Relaxed surfaces of Y6In3O (Cmc21)

Miller indices refer to the conventional cell with roughly a = 12.3 Å, b = 14.2 Å, c = 6.3 Å. A slab's termination, or an adsorbate's site, needn't be the most stable one. Unless it was free, the lattice is the bulk crystal's, which may come from another functional.

A (010) slab (12 In, 4 O and 24 Y atoms, net moment 1.2 μB), relaxed in r2SCAN with the first 15 atoms held:
40
Lattice="6.335 0 0 0 12.1591 0 0 0 28.4326" pbc="T T F"
In 2.433 6.08 11.668
In 5.6 6.08 12.27
Y 0.995 3.349 12.652
Y 0.995 8.81 12.652
Y 6.319 0 13.251
In 3.29 1.456 13.685
In 3.29 10.703 13.685
Y 1.312 6.08 14.748
Y 4.325 4.171 14.932
Y 4.325 7.988 14.932
O 0.184 0 15.507
O 3.352 6.08 15.528
Y 1.158 1.908 16.104
Y 1.158 10.251 16.104
Y 4.48 0 16.288
Y 1.133 0.012 7.696
Y 4.249 1.93 8.063
Y 4.255 10.272 8.085
O 3.193 0.017 8.343
O 0.361 6.076 8.538
Y 1.228 4.187 9.108
Y 4.626 6.085 9.107
Y 1.228 7.968 9.098
In 0.08 1.452 10.273
In 0.109 10.698 10.276
Y 3.03 0.021 10.746
Y 4.139 3.381 11.232
Y 4.132 8.783 11.226
In 0.126 4.585 17.427
In 0.124 7.573 17.431
Y 3.186 6.082 17.748
Y 4.1 2.74 18.48
Y 4.096 9.424 18.465
In 2.35 12.155 18.629
In 5.596 12.155 19.271
Y 0.915 2.595 19.914
Y 0.906 9.546 19.919
Y 6.139 6.057 20.257
In 3.125 4.684 20.799
In 3.195 7.508 20.799

A (310) slab (36 In, 12 O and 72 Y atoms), relaxed in r2SCAN with the first 40 atoms held:
120
Lattice="6.335 0 0 0 44.2877 0 0 0 26.2881" pbc="T T F"
Y 6.319 7.262 11.547
Y 6.319 29.406 11.547
Y 4.162 16.726 11.685
Y 4.162 38.87 11.685
Y 4.325 12.994 11.895
Y 4.325 35.137 11.895
In 0.123 10.544 12.124
Y 0.995 15.412 12.06
Y 4.325 20.44 12.123
In 0.123 32.688 12.124
Y 0.995 37.555 12.06
Y 4.325 42.584 12.123
O 0.184 5.092 12.167
O 0.184 27.236 12.167
Y 4.48 4.341 12.381
Y 4.48 26.485 12.381
In 2.433 1.959 13.061
In 3.29 7.244 13.066
In 2.433 24.103 13.061
In 3.29 29.387 13.066
In 5.6 1.379 13.227
In 0.123 18.238 13.222
In 5.6 23.523 13.227
In 0.123 40.382 13.222
Y 1.312 21.141 13.907
Y 1.312 43.285 13.907
O 3.352 20.39 14.121
O 3.352 42.534 14.121
Y 1.158 5.042 14.165
Y 4.162 10.071 14.228
In 3.29 14.938 14.164
Y 1.158 27.186 14.165
Y 4.162 32.214 14.228
In 3.29 37.082 14.164
Y 1.158 12.488 14.393
Y 1.158 34.632 14.393
Y 0.995 8.756 14.603
Y 0.995 30.9 14.603
Y 3.152 18.22 14.741
Y 3.152 40.364 14.741
Y 4.212 8.084 7.848
Y 4.212 30.228 7.848
Y 6.084 21.04 8.058
Y 6.084 43.184 8.058
Y 0.981 6.559 8.161
Y 0.981 28.703 8.161
In 0.386 2.316 8.322
Y 4.275 4.43 8.31
In 0.386 24.46 8.322
Y 4.275 26.573 8.31
Y 4.385 12.164 8.432
Y 4.358 17.9 8.416
O 6.16 18.955 8.383
Y 4.385 34.308 8.432
Y 4.358 40.044 8.416
O 6.16 41.099 8.383
In 3.028 20.759 9.034
In 3.028 42.903 9.034
In 0.222 9.661 9.119
In 0.222 31.805 9.119
In 2.543 15.342 9.267
In 2.543 37.486 9.267
In 5.617 15.015 9.383
In 5.617 37.159 9.383
Y 1.245 12.591 10
Y 1.245 34.735 10
Y 1.054 18.512 10.133
Y 1.054 40.656 10.133
Y 4.138 1.461 10.169
O 3.338 11.851 10.224
Y 4.138 23.605 10.169
O 3.338 33.995 10.224
In 3.214 6.523 10.3
In 3.214 28.667 10.3
Y 1.311 3.962 10.684
Y 1.311 26.106 10.684
Y 1.01 0.295 10.758
Y 3.187 9.713 10.846
Y 1.01 22.439 10.758
Y 3.187 31.857 10.846
Y 0.019 15.769 15.442
Y 0.019 37.913 15.442
Y 4.177 3.043 15.53
Y 4.177 25.187 15.53
Y 4.479 21.52 15.604
Y 4.479 43.664 15.604
In 0.046 18.959 15.988
In 0.046 41.103 15.988
Y 0.97 1.877 16.119
O 0.171 13.631 16.064
Y 0.97 24.021 16.119
O 0.171 35.775 16.064
Y 4.221 6.97 16.155
Y 4.221 29.114 16.155
Y 4.413 12.891 16.288
Y 4.413 35.035 16.288
In 2.449 10.467 16.905
In 2.449 32.611 16.905
In 5.71 10.14 17.021
In 5.71 32.284 17.021
In 3.389 15.821 17.169
In 3.389 37.965 17.169
In 6.195 4.723 17.254
In 6.195 26.867 17.254
O 2.993 6.527 17.905
Y 1.19 7.582 17.872
Y 1.217 13.318 17.857
O 2.993 28.67 17.905
Y 1.19 29.726 17.872
Y 1.217 35.462 17.857
In 3.553 1.022 17.966
Y 1.107 21.052 17.978
In 3.553 23.166 17.966
Y 1.107 43.196 17.978
Y 4.149 18.923 18.127
Y 4.149 41.066 18.127
Y 2.916 4.442 18.23
Y 2.916 26.586 18.23
Y 1.044 17.398 18.44
Y 1.044 39.541 18.44

A (131) slab (36 In, 12 O and 72 Y atoms), relaxed in r2SCAN with the first 40 atoms held:
120
Lattice="13.7104 0 0 -4.9289 22.036 0 0 0 25.479" pbc="T T F"
Y 1.157 1.204 11.269
Y 6.863 3.757 11.317
Y -1.307 12.222 11.269
Y 4.398 14.775 11.317
Y 3.426 4.641 11.355
Y 0.961 15.659 11.355
Y 8.326 7.557 11.468
Y 5.862 18.575 11.468
Y 2.321 9.769 11.562
Y -0.144 20.787 11.562
In 0.339 5.265 12.117
In -2.125 16.283 12.117
In 4.044 1.749 12.44
In 1.579 12.767 12.44
Y 10.829 5.303 12.584
Y 8.365 16.321 12.584
Y 9.176 10.761 12.74
Y 6.712 21.779 12.74
Y -0.764 8.519 12.856
Y -3.228 19.537 12.856
In 6.626 0.72 13.307
Y 9.366 2.274 13.349
In 5.507 6.109 13.256
O 1.378 8.889 13.324
O 8.234 8.875 13.308
In 4.161 11.738 13.307
Y 6.901 13.292 13.349
In 3.043 17.127 13.256
O -1.086 19.907 13.324
O 5.769 19.893 13.308
In 12.586 2.728 13.466
In 10.122 13.746 13.466
Y 6.092 9.273 13.752
Y 3.627 20.291 13.752
Y 2.621 7.17 13.992
Y 0.156 18.188 13.992
In 8.089 5.08 14.122
In 5.625 16.098 14.122
Y 1.962 3.373 14.21
Y -0.502 14.391 14.21
Y 6.371 9.018 7.752
Y 3.906 20.036 7.752
Y 7.55 3.202 7.939
Y 5.085 14.22 7.939
Y 4.222 5.506 8.077
Y 9.729 7.909 8.051
Y 1.758 16.524 8.077
Y 7.265 18.927 8.051
Y 13.381 0.5 8.205
Y 10.917 11.518 8.205
In 3.364 9.687 8.536
In 0.9 20.705 8.536
In 7.098 6.166 8.698
In 4.634 17.184 8.698
Y 0.039 9.606 8.802
Y -2.426 20.624 8.802
Y 1 3.915 9.138
Y -1.464 14.933 9.138
Y 4.481 1.848 9.276
Y 2.016 12.866 9.276
O -0.175 2.152 9.608
O 6.719 2.222 9.585
In 9.61 4.955 9.571
In 8.322 10.48 9.635
O -2.64 13.17 9.608
O 4.255 13.24 9.585
In 7.146 15.973 9.571
In 5.858 21.498 9.635
Y -1.353 6.489 9.718
Y -3.817 17.507 9.718
In 1.828 7.044 9.766
In -0.637 18.062 9.766
Y 11.473 2.604 10.344
Y 9.009 13.622 10.344
Y 7.893 0.471 10.385
Y 5.428 11.489 10.385
In 11.068 9.342 10.529
In 8.604 20.36 10.529
Y 4.932 7.728 10.585
Y 2.467 18.746 10.585
Y 0.485 0.329 14.873
Y 9.477 7.977 14.877
Y -1.98 11.347 14.873
Y 7.013 18.995 14.877
Y 1.461 10.451 14.961
Y -1.003 21.469 14.961
Y 5.455 3.283 15.153
Y 2.991 14.301 15.153
Y -0.576 5.529 15.391
Y -3.041 16.547 15.391
In 11.053 0.839 15.739
In 8.589 11.857 15.739
In -1.332 8.529 16.027
In -3.796 19.547 16.027
Y 10.127 4.068 16.196
Y 7.662 15.086 16.196
Y 7.983 0.903 16.282
Y 5.518 11.921 16.282
Y 6.391 6.41 16.405
Y 3.927 17.428 16.405
O 5.157 4.747 16.751
O 2.692 15.765 16.751
In 2.648 1.832 16.861
O 12.111 4.294 16.874
In 1.331 7.693 16.9
In 0.184 12.85 16.861
O 9.646 15.312 16.874
In -1.134 18.711 16.9
In 7.243 9.339 16.962
In 4.778 20.358 16.962
Y 3.12 5.039 17.113
Y 0.655 16.057 17.113
Y -0.349 2.627 17.214
Y 4.084 8.98 17.185
Y -2.813 13.645 17.214
Y 1.62 19.998 17.185
In 5.17 0.796 17.586
In 2.706 11.814 17.586
Y 10.179 10.086 17.702
Y 7.714 21.104 17.702

A (111) slab (24 In, 8 O and 48 Y atoms, net moment 0.1 μB), relaxed in r2SCAN with the first 34 atoms held:
80
Lattice="13.7104 0 0 2.9272 15.2667 0 0 0 25.7479" pbc="T T F"
O 6.77 3.249 11.04
O 13.625 3.23 11.032
O 8.234 10.863 11.032
O 15.089 10.883 11.04
Y 11.483 3.791 11.234
Y 6.092 11.424 11.234
Y 3.426 6.209 11.32
Y 11.744 13.842 11.32
Y 6.863 5.413 11.705
In 14.05 7.119 11.695
Y 15.181 13.046 11.705
In 8.658 14.753 11.695
Y 10.829 7.375 12.088
Y 5.437 15.008 12.088
In 10.899 0.769 12.297
In 5.507 8.403 12.297
Y 8.013 2.053 12.443
Y 2.621 9.686 12.443
Y 1.157 3.142 12.874
Y 9.476 10.775 12.874
In 13.481 0.274 13.548
In 8.089 7.907 13.548
In 4.044 4.178 13.646
In 12.363 11.811 13.646
In 12.586 5.525 14.085
In 7.195 13.159 14.085
Y 9.366 5.07 14.197
Y 3.974 12.703 14.197
Y 4.785 1.122 14.295
Y 13.104 8.755 14.295
Y 1.962 6.446 14.435
Y 10.281 14.079 14.435
Y 11.64 2.554 14.861
Y 6.249 10.187 14.861
Y 12.282 12.697 8.08
In 15.013 13.938 8.607
In 10.883 9.929 8.73
In 6.547 6.293 8.75
In 2.553 2.143 8.922
Y 12.289 7.206 8.925
Y 6.917 14.793 8.914
In 10.173 15.236 8.861
Y 7.415 3.207 9.008
In 1.75 7.712 9.039
Y 15.623 10.869 8.967
Y 10.236 1.054 9.206
Y 4.776 8.75 9.178
Y 14.587 4.602 9.62
Y 9.124 12.282 9.642
In 4.079 13.187 9.738
In 9.451 5.596 9.76
Y 13.617 1.119 10.241
Y 8.221 8.765 10.194
Y 4.64 2.573 11.036
Y 12.95 10.253 10.959
In 6.656 3.698 14.837
In 14.998 11.323 14.876
Y 13.785 14.346 15.21
Y 5.482 6.78 15.305
Y 10.077 8.225 15.943
O 5.135 8.776 15.991
Y 1.681 0.62 16.07
O 10.695 1.102 16.248
Y 8.517 1.58 16.305
O 3.833 1.232 16.404
O 12.167 8.846 16.407
Y 3.166 9.296 16.488
Y 14.15 4.036 16.61
Y 4.063 3.449 16.75
Y 12.377 11.083 16.747
Y 8.809 11.804 16.651
In 5.739 12.812 16.896
In 11.115 5.015 17.015
Y 13.505 7.364 17.305
Y 7.957 4.901 17.4
In 2.762 6.237 17.394
Y 2.562 12.907 17.377
Y 8.125 15.104 17.373
In 11.103 13.895 17.451
Y 12.028 1.186 17.865

A (010) slab (12 In, 4 O and 24 Y atoms, net moment 0.4 μB), relaxed in r2SCAN:
40
Lattice="6.335 0 0 0 12.1591 0 0 0 29.5163" pbc="T T F"
O 0.185 6.264 7.814
Y 4.449 6.196 8.389
Y 1.062 4.45 8.584
Y 1.144 8.028 8.555
In 0.415 1.485 9.481
In 6.157 10.857 9.47
Y 2.95 11.855 10.05
Y 4.165 3.267 10.327
Y 4.224 8.765 10.611
In 2.551 6.024 11.025
In 5.665 5.989 11.419
Y 1.043 8.807 11.845
Y 0.999 3.305 11.948
Y 6.318 12.119 12.524
In 3.345 1.41 12.823
In 3.265 10.654 13.03
Y 1.308 6.139 13.996
Y 4.269 4.142 14.08
Y 4.395 7.934 14.174
O 3.363 6.052 14.745
O 0.196 12.132 14.772
Y 1.227 1.854 15.342
Y 1.102 10.221 15.436
Y 4.476 0.059 15.521
In 0.097 4.575 16.486
In 0.178 7.49 16.693
Y 3.15 6.039 16.992
Y 4.167 9.385 17.568
Y 4.21 2.727 17.671
In 2.497 12.069 18.097
In 5.719 12.103 18.492
Y 1.057 2.685 18.905
Y 0.998 9.347 19.19
Y 6.118 5.776 19.467
In 2.99 4.777 20.047
In 3.583 7.565 20.035
Y 4.229 10.53 20.933
Y 4.312 1.949 20.961
Y 1.282 0.117 21.127
O 3.352 0.184 21.702

A (100) slab (12 In, 4 O and 24 Y atoms, net moment 2.7 μB), relaxed in r2SCAN:
40
Lattice="6.335 0 0 0 14.1953 0 0 0 26.8409" pbc="T T F"
Y 1.02 6.265 7.697
Y 4.185 7.892 7.688
Y 4.292 4.432 8.666
Y 1.113 9.747 8.65
In 0.003 1.894 8.873
In 3.138 12.324 8.867
Y 0.04 12.947 10.225
Y 3.216 1.25 10.255
O 3.342 3.514 10.392
In 5.684 6.887 10.393
In 2.505 7.318 10.395
O 0.157 10.68 10.364
Y 1.295 4.284 10.501
Y 4.436 9.93 10.454
In 0.14 1.66 11.825
In 3.309 12.52 11.838
Y 4.374 4.086 12.304
Y 1.16 10.116 12.298
Y 4.184 7.761 13.145
Y 1.012 6.44 13.158
Y 4.184 0.663 13.695
Y 1.012 13.538 13.683
Y 1.16 3.018 14.543
Y 4.374 11.184 14.537
In 3.309 5.423 15.003
In 0.14 8.757 15.016
Y 1.295 11.381 16.339
In 2.505 0.22 16.445
Y 4.436 2.833 16.387
O 3.342 10.612 16.449
In 5.684 13.985 16.448
O 0.157 3.583 16.477
Y 0.04 5.849 16.616
Y 3.216 8.347 16.586
In 3.138 5.226 17.974
In 0.003 8.991 17.968
Y 1.113 2.649 18.19
Y 4.292 11.529 18.175
Y 1.02 13.363 19.144
Y 4.185 0.794 19.153

A (331) slab (48 In, 16 O and 96 Y atoms), relaxed in r2SCAN with the first 66 atoms held:
160
Lattice="18.6909 0 0 7.9099 21.1299 0 0 0 26.2665" pbc="T T F"
Y 7.686 5.287 11.269
Y 17.031 5.287 11.269
Y 8.372 14.595 11.543
Y 17.718 14.595 11.543
In 9.702 7.687 11.584
In 19.047 7.687 11.584
Y 10.319 11.017 11.659
Y 19.664 11.017 11.659
Y 14.309 15.828 11.691
Y 23.655 15.828 11.691
In 8.989 18.176 11.74
In 18.335 18.176 11.74
Y 15.411 19.502 11.731
Y 24.756 19.502 11.731
Y 8.882 1.663 11.852
Y 18.228 1.663 11.852
Y 6.648 8.524 11.854
Y 15.993 8.524 11.854
In 5.619 2.934 12.155
In 14.965 2.934 12.155
Y 12.043 18.906 12.232
Y 21.388 18.906 12.232
Y 1.899 4.93 12.376
Y 11.244 4.93 12.376
In 11.596 14.351 12.364
In 20.941 14.351 12.364
Y 13.727 11.895 12.538
Y 23.072 11.895 12.538
Y 3.28 8.5 12.632
Y 12.626 8.5 12.632
Y 3.095 1.014 12.816
Y 12.441 1.014 12.816
O 12.033 10.556 13.067
O 21.378 10.556 13.067
O 16.004 21.115 13.079
O 25.349 21.115 13.079
In 5.162 5.954 13.187
In 14.507 5.954 13.187
In 7.095 17.209 13.729
In 16.441 17.209 13.729
Y 7.686 10.985 14.038
Y 17.031 10.985 14.038
Y 8.372 20.293 14.312
Y 17.718 20.293 14.312
In 9.702 13.385 14.353
In 19.047 13.385 14.353
Y 10.319 16.715 14.428
Y 19.664 16.715 14.428
Y 6.4 0.397 14.459
Y 15.745 0.397 14.459
In 1.079 2.744 14.508
In 10.425 2.744 14.508
Y 7.501 4.071 14.5
Y 16.846 4.071 14.5
Y 8.882 7.361 14.621
Y 18.228 7.361 14.621
Y 6.648 14.222 14.623
Y 15.993 14.222 14.623
In 5.619 8.632 14.924
In 14.965 8.632 14.924
Y 4.133 3.474 15
Y 13.479 3.474 15
Y 11.244 10.628 15.145
Y 20.59 10.628 15.145
In 11.596 20.049 15.132
In 20.941 20.049 15.132
In 13.467 15.794 8.089
In 22.812 15.794 8.089
Y 15.618 20.832 8.555
Y 24.963 20.832 8.555
In 9.597 2.26 8.799
In 18.943 2.26 8.799
In 7.176 7.033 8.789
In 16.521 7.033 8.789
Y 8.796 9.621 8.825
Y 18.141 9.621 8.825
Y 6.187 13.655 8.894
Y 15.532 13.655 8.894
Y 6.586 3.066 9.015
Y 15.932 3.066 9.015
Y 10.226 5.623 9.047
Y 19.572 5.623 9.047
In 9.145 12.799 8.985
In 18.491 12.799 8.985
Y 7.104 17.131 9.236
Y 16.449 17.131 9.236
Y 5.014 9.948 9.257
Y 14.36 9.948 9.257
Y 12.163 13.063 9.39
Y 21.508 13.063 9.39
In 13.478 18.376 9.44
In 22.824 18.376 9.44
In 11.642 8.587 9.541
In 20.988 8.587 9.541
Y 3.147 2.792 9.835
Y 12.493 2.792 9.835
Y 9.634 20.484 9.814
Y 18.979 20.484 9.814
Y 10.948 16.412 9.929
Y 20.294 16.412 9.929
Y 4.421 6.155 10.033
Y 13.767 6.155 10.033
O 2.619 4.872 10.198
O 11.964 4.872 10.198
O 6.641 15.283 10.309
O 15.987 15.283 10.309
In 5.149 0.324 10.366
In 14.494 0.324 10.366
In 7.154 11.526 10.974
In 16.5 11.526 10.974
Y 12.618 14.15 15.338
Y 21.963 14.15 15.338
Y 13.74 17.652 15.291
Y 23.086 17.652 15.291
Y 3.113 6.702 15.506
Y 12.459 6.702 15.506
O 12.046 16.244 15.766
O 21.391 16.244 15.766
O 8.137 5.661 15.882
O 17.483 5.661 15.882
In 5.186 11.653 15.983
In 14.531 11.653 15.983
In 8.591 1.881 16.573
In 17.937 1.881 16.573
Y 9.994 4.855 16.883
Y 19.339 4.855 16.883
Y 7.56 16.856 16.885
Y 16.906 16.856 16.885
Y 6.4 6.325 17.021
Y 15.746 6.325 17.021
Y 2.448 1.15 17.122
Y 11.793 1.15 17.122
In 10.353 8.266 17.216
In 19.699 8.266 17.216
In 9.804 18.967 17.214
In 19.15 18.967 17.214
Y 8.83 13.395 17.423
Y 18.175 13.395 17.423
Y 7.693 10.034 17.545
Y 17.038 10.034 17.545
In 14.777 14.66 17.582
In 24.123 14.66 17.582
Y 16.208 20.205 17.596
Y 25.554 20.205 17.596
Y 4.068 9.029 17.68
Y 13.413 9.029 17.68
In 3.862 4.7 17.818
In 13.208 4.7 17.818
Y 11.523 16.223 17.812
Y 20.869 16.223 17.812
Y 5.754 2.14 17.902
Y 15.1 2.14 17.902
Y 12.714 19.87 18.12
Y 22.059 19.87 18.12
O 4.213 0.753 18.339
O 13.559 0.753 18.339
Y 12.569 12.512 18.288
Y 21.915 12.512 18.288
O 8.497 11.676 18.402
O 17.843 11.676 18.402

A (041) slab (48 In, 16 O and 96 Y atoms, net moment 0.4 μB), relaxed in r2SCAN with the first 54 atoms held:
160
Lattice="12.1591 0 0 0 29.0453 0 0 0 27.6845" pbc="T T F"
Y 6.08 1.671 11.948
Y 0 16.194 11.948
In 6.08 7.726 12.087
In 0 22.248 12.087
In 1.456 10.433 12.192
In 10.703 10.433 12.192
Y 6.08 12.678 12.153
In 4.624 24.955 12.192
In 7.535 24.955 12.192
Y 0 27.2 12.153
O 0 14.033 12.264
O 6.08 28.556 12.264
Y 0 3.562 12.605
Y 6.08 18.084 12.605
In 6.08 4.668 13.109
In 0 19.191 13.109
Y 3.349 6.404 13.265
Y 8.81 6.404 13.265
Y 0 7.578 13.294
Y 1.908 13.475 13.26
Y 10.251 13.475 13.26
Y 2.731 20.926 13.265
Y 9.428 20.926 13.265
Y 6.08 22.1 13.294
Y 4.171 27.998 13.26
Y 7.988 27.998 13.26
Y 3.349 2.972 13.621
Y 8.81 2.972 13.621
Y 2.731 17.495 13.621
Y 9.428 17.495 13.621
In 1.456 0.465 13.842
In 10.703 0.465 13.842
Y 4.171 10.139 13.786
Y 7.988 10.139 13.786
O 6.08 11.28 13.831
In 4.624 14.987 13.842
In 7.535 14.987 13.842
Y 1.908 24.662 13.786
Y 10.251 24.662 13.786
O 0 25.802 13.831
Y 0 10.667 15.045
Y 6.08 25.19 15.045
In 6.08 2.199 15.183
Y 6.08 7.151 15.249
In 0 16.722 15.183
Y 0 21.673 15.249
In 1.456 4.906 15.288
In 10.703 4.906 15.288
In 4.624 19.428 15.288
In 7.535 19.428 15.288
O 0 8.506 15.36
O 6.08 23.029 15.36
Y 6.08 12.557 15.701
Y 0 27.08 15.701
In 1.463 10.491 8.564
In 10.695 10.491 8.57
Y 6.076 7.14 8.935
Y 12.152 21.717 8.902
Y 0 3.781 9.099
Y 6.069 18.367 9.077
O 6.082 5.062 9.237
In 6.081 13.631 9.2
In 12.151 27.913 9.197
In 4.484 1.028 9.275
In 7.66 1.034 9.264
In 1.584 15.703 9.282
In 10.571 15.694 9.288
O 12.156 19.653 9.294
Y 6.078 23.542 9.743
Y 0.005 8.221 9.915
Y 9.352 26.536 9.916
Y 8.77 12.247 10.038
Y 3.391 12.253 10.021
In 0.001 24.803 9.952
Y 2.818 26.532 9.961
Y 4.29 4.227 10.125
Y 7.873 4.233 10.132
In 6.083 10.278 10.083
Y 1.84 18.935 10.187
Y 10.318 18.922 10.187
Y 0.002 12.963 10.273
Y 8.791 8.543 10.43
Y 3.371 8.553 10.432
Y 6.073 27.441 10.359
Y 2.697 23.022 10.537
O 12.153 2.315 10.577
O 6.076 16.944 10.597
In 7.597 20.512 10.648
Y 9.458 23.027 10.55
Y 10.305 1.031 10.75
In 4.57 20.517 10.657
Y 1.841 1.039 10.752
In 1.662 5.714 10.766
In 10.502 5.718 10.766
Y 4.2 15.696 10.788
Y 7.95 15.697 10.783
Y 12.156 2.057 16.34
Y 6.085 16.569 16.304
In 6.081 28.156 16.331
Y 3.424 0.896 16.403
Y 8.732 0.899 16.41
Y 10.274 7.936 16.396
Y 1.891 7.952 16.392
In 0.004 13.665 16.362
Y 2.658 15.457 16.426
Y 9.504 15.458 16.42
Y 4.183 22.446 16.395
Y 7.96 22.445 16.408
Y 2.762 11.91 16.73
Y 9.391 11.921 16.722
Y 3.332 26.433 16.735
Y 8.822 26.428 16.738
Y 4.186 4.66 16.911
Y 7.987 4.669 16.916
In 7.552 9.432 16.929
Y 1.932 19.189 16.886
Y 10.241 19.191 16.886
In 1.461 24 16.898
In 10.674 23.968 16.931
O 6.084 5.832 16.997
In 4.619 9.421 16.957
O 0.01 20.33 17.037
Y 12.153 5.156 18.054
Y 6.08 19.672 18.059
In 4.652 14.01 18.348
In 7.502 14.033 18.337
In 1.43 28.59 18.344
In 10.727 28.578 18.344
O 0.002 2.995 18.444
In 12.155 11.016 18.375
O 6.094 17.497 18.42
In 6.075 25.46 18.362
Y 6.071 1.67 18.611
Y 12.156 16.341 18.561
Y 0.038 21.744 18.756
Y 6.097 7.076 18.862
Y 6.108 11.298 19.089
Y 4.054 17.072 19.095
Y 8.123 17.081 19.104
Y 0.009 25.848 19.076
Y 2.049 2.584 19.171
Y 10.123 2.568 19.183
In 0.009 8.076 19.276
In 6.088 22.515 19.288
Y 9.432 9.731 19.464
Y 2.724 9.762 19.477
Y 1.784 13.548 19.51
Y 10.359 13.542 19.512
Y 3.337 24.189 19.469
Y 8.81 24.242 19.51
Y 4.248 27.932 19.583
Y 7.902 27.949 19.581
Y 8.736 20.85 19.791
Y 2.53 6.301 19.942
O 12.15 14.643 19.906
Y 3.436 20.795 19.856
O 6.068 28.952 19.918
Y 9.643 6.295 19.98
In 4.674 4.162 20.062
In 7.502 4.151 20.054
